Relaxed crystal structures

Fe2O3 (Ibca), relaxed in r2SCAN+U:
{"group": "Ibca", "cell": {"a": 9.361, "b": 9.457, "c": 9.447}, "sites": [["Fe", "8a", 0, 0, 0], ["Fe", "8c", 0.2851, 0, 0.25], ["Fe", "8d", 0.25, 0.2836, 0], ["Fe", "8e", 0, 0.25, 0.2833], ["O", "16f", 0.1437, 0.1316, 0.9044], ["O", "16f", 0.9075, 0.1414, 0.1309], ["O", "16f", 0.1319, 0.905, 0.1422]]}
